Relaxed structures from a DFT study of atomic O adsorbed on Ru(0001) precovered with 7.9 O per nm²

They can include metastable forms and reference structures, such as a clean host or a free molecule. Learned potentials proposed many of the starting structures, and made any amorphous part.

A slab (O9Ru64), relaxed in rev-vdW-DF2 with the first 32 atoms held:
73
Lattice="10.8425 0 0 -5.4212 9.3898 0 0 0 20" pbc="T T F"
Ru 0 1.565 6
Ru 2.711 1.565 6
Ru 5.421 1.565 6
Ru 8.132 1.565 6
Ru -1.355 3.912 6
Ru 1.355 3.912 6
Ru 4.066 3.912 6
Ru 6.777 3.912 6
Ru -2.711 6.26 6
Ru 0 6.26 6
Ru 2.711 6.26 6
Ru 5.421 6.26 6
Ru -4.066 8.607 6
Ru -1.355 8.607 6
Ru 1.355 8.607 6
Ru 4.066 8.607 6
Ru 1.355 0.783 8.138
Ru 4.066 0.783 8.138
Ru 6.777 0.783 8.138
Ru 9.487 0.783 8.138
Ru 0 3.13 8.138
Ru 2.711 3.13 8.138
Ru 5.421 3.13 8.138
Ru 8.132 3.13 8.138
Ru -1.355 5.477 8.138
Ru 1.355 5.477 8.138
Ru 4.066 5.477 8.138
Ru 6.777 5.477 8.138
Ru -2.711 7.825 8.138
Ru 0 7.825 8.138
Ru 2.711 7.825 8.138
Ru 5.421 7.825 8.138
Ru -0.004 1.548 10.255
Ru 8.14 1.548 10.254
Ru 2.718 1.552 10.266
Ru 5.417 1.554 10.268
Ru -1.359 3.923 10.286
Ru 1.354 3.935 10.284
Ru 4.063 3.942 10.274
Ru 6.768 3.935 10.286
Ru 0.008 6.249 10.259
Ru 2.712 6.248 10.255
Ru 5.421 6.248 10.255
Ru -2.715 6.25 10.259
Ru -4.059 8.62 10.31
Ru -1.36 8.619 10.262
Ru 1.341 8.624 10.311
Ru 4.063 8.631 10.296
Ru 9.489 0.732 12.446
Ru 1.33 0.766 12.434
Ru 6.811 0.765 12.435
Ru -0.001 3.18 12.36
Ru 2.711 3.186 12.351
Ru 5.416 3.189 12.355
Ru 8.128 3.18 12.358
Ru -1.351 5.409 12.437
Ru 1.362 5.431 12.427
Ru 4.066 5.439 12.436
Ru 6.776 5.431 12.427
Ru -2.711 7.86 12.442
Ru -0.003 7.86 12.439
Ru 2.698 7.878 12.373
Ru 5.431 7.877 12.371
Ru 4.065 0.778 12.471
O -0.011 1.638 13.623
O 8.152 1.642 13.626
O 2.672 1.681 13.617
O 5.465 1.678 13.611
O -2.725 6.215 13.638
O 0.024 6.216 13.638
O 2.715 6.331 13.616
O 5.423 6.328 13.613
O -1.355 8.602 13.711

A slab (O9Ru64), relaxed in rev-vdW-DF2 with the first 32 atoms held:
73
Lattice="10.8425 0 0 -5.4212 9.3898 0 0 0 20" pbc="T T F"
Ru 0 1.565 6
Ru 2.711 1.565 6
Ru 5.421 1.565 6
Ru 8.132 1.565 6
Ru -1.355 3.912 6
Ru 1.355 3.912 6
Ru 4.066 3.912 6
Ru 6.777 3.912 6
Ru -2.711 6.26 6
Ru 0 6.26 6
Ru 2.711 6.26 6
Ru 5.421 6.26 6
Ru -4.066 8.607 6
Ru -1.355 8.607 6
Ru 1.355 8.607 6
Ru 4.066 8.607 6
Ru 1.355 0.783 8.138
Ru 4.066 0.783 8.138
Ru 6.777 0.783 8.138
Ru 9.487 0.783 8.138
Ru 0 3.13 8.138
Ru 2.711 3.13 8.138
Ru 5.421 3.13 8.138
Ru 8.132 3.13 8.138
Ru -1.355 5.477 8.138
Ru 1.355 5.477 8.138
Ru 4.066 5.477 8.138
Ru 6.777 5.477 8.138
Ru -2.711 7.825 8.138
Ru 0 7.825 8.138
Ru 2.711 7.825 8.138
Ru 5.421 7.825 8.138
Ru 8.132 1.576 10.248
Ru -4.073 8.595 10.246
Ru -0.013 1.564 10.278
Ru 2.713 1.587 10.293
Ru 5.427 1.581 10.308
Ru -1.367 3.9 10.29
Ru 1.374 3.903 10.252
Ru 4.059 3.895 10.252
Ru 6.786 3.907 10.254
Ru -2.726 6.279 10.273
Ru -0.003 6.276 10.256
Ru 2.684 6.266 10.313
Ru 5.422 6.276 10.295
Ru -1.344 8.601 10.267
Ru 1.349 8.597 10.273
Ru 4.072 8.595 10.26
Ru 1.341 0.821 12.355
Ru 4.071 0.843 12.372
Ru 6.765 0.804 12.441
Ru 9.494 0.843 12.434
Ru -0.027 3.079 12.361
Ru 2.73 3.07 12.436
Ru 5.381 3.122 12.434
Ru 8.189 3.153 12.427
Ru -1.399 5.477 12.35
Ru 1.321 5.483 12.42
Ru 4.044 5.521 12.373
Ru 6.805 5.529 12.363
Ru -2.754 7.815 12.42
Ru 2.723 7.778 12.445
Ru 5.423 7.774 12.434
Ru 0.003 7.824 12.47
O 1.296 3.825 13.607
O 6.797 4.005 13.604
O 4.094 8.586 13.638
O -4.083 8.681 13.631
O -1.402 8.706 13.61
O 8.139 1.619 13.685
O 4.048 4.009 13.65
O -0.105 6.177 13.655
O 1.378 8.607 13.665

A slab (O9Ru64), relaxed in rev-vdW-DF2 with the first 32 atoms held:
73
Lattice="10.8425 0 0 -5.4212 9.3898 0 0 0 20" pbc="T T F"
Ru 0 1.565 6
Ru 2.711 1.565 6
Ru 5.421 1.565 6
Ru 8.132 1.565 6
Ru -1.355 3.912 6
Ru 1.355 3.912 6
Ru 4.066 3.912 6
Ru 6.777 3.912 6
Ru -2.711 6.26 6
Ru 0 6.26 6
Ru 2.711 6.26 6
Ru 5.421 6.26 6
Ru -4.066 8.607 6
Ru -1.355 8.607 6
Ru 1.355 8.607 6
Ru 4.066 8.607 6
Ru 1.355 0.783 8.138
Ru 4.066 0.783 8.138
Ru 6.777 0.783 8.138
Ru 9.487 0.783 8.138
Ru 0 3.13 8.138
Ru 2.711 3.13 8.138
Ru 5.421 3.13 8.138
Ru 8.132 3.13 8.138
Ru -1.355 5.477 8.138
Ru 1.355 5.477 8.138
Ru 4.066 5.477 8.138
Ru 6.777 5.477 8.138
Ru -2.711 7.825 8.138
Ru 0 7.825 8.138
Ru 2.711 7.825 8.138
Ru 5.421 7.825 8.138
Ru 2.712 6.229 10.243
Ru 2.715 1.543 10.258
Ru 0.027 1.57 10.253
Ru 5.409 1.569 10.252
Ru 8.13 1.554 10.281
Ru -1.346 3.924 10.258
Ru 1.325 3.929 10.323
Ru 4.08 3.926 10.304
Ru 6.756 3.922 10.277
Ru 0.006 6.242 10.27
Ru 5.416 6.247 10.254
Ru -2.701 6.253 10.262
Ru -4.065 8.634 10.289
Ru -1.36 8.641 10.277
Ru 1.355 8.619 10.276
Ru 4.06 8.603 10.272
Ru 8.121 3.171 12.342
Ru -0.027 7.843 12.349
Ru 1.371 0.73 12.428
Ru 4.065 0.739 12.443
Ru 6.87 0.743 12.424
Ru 9.413 0.707 12.416
Ru -0.029 3.142 12.432
Ru 2.701 3.181 12.376
Ru 5.466 3.166 12.378
Ru 4.074 5.434 12.44
Ru 1.373 5.462 12.444
Ru 6.728 5.456 12.42
Ru -2.711 7.887 12.353
Ru 2.702 7.926 12.427
Ru 5.442 7.852 12.358
Ru -1.335 5.467 12.474
O -0.024 1.504 13.605
O 5.485 1.608 13.595
O 2.719 1.659 13.626
O 2.729 6.276 13.627
O 5.413 6.332 13.637
O -2.75 6.357 13.593
O 0.036 6.368 13.647
O -1.447 3.841 13.685
O 2.716 9.385 13.826
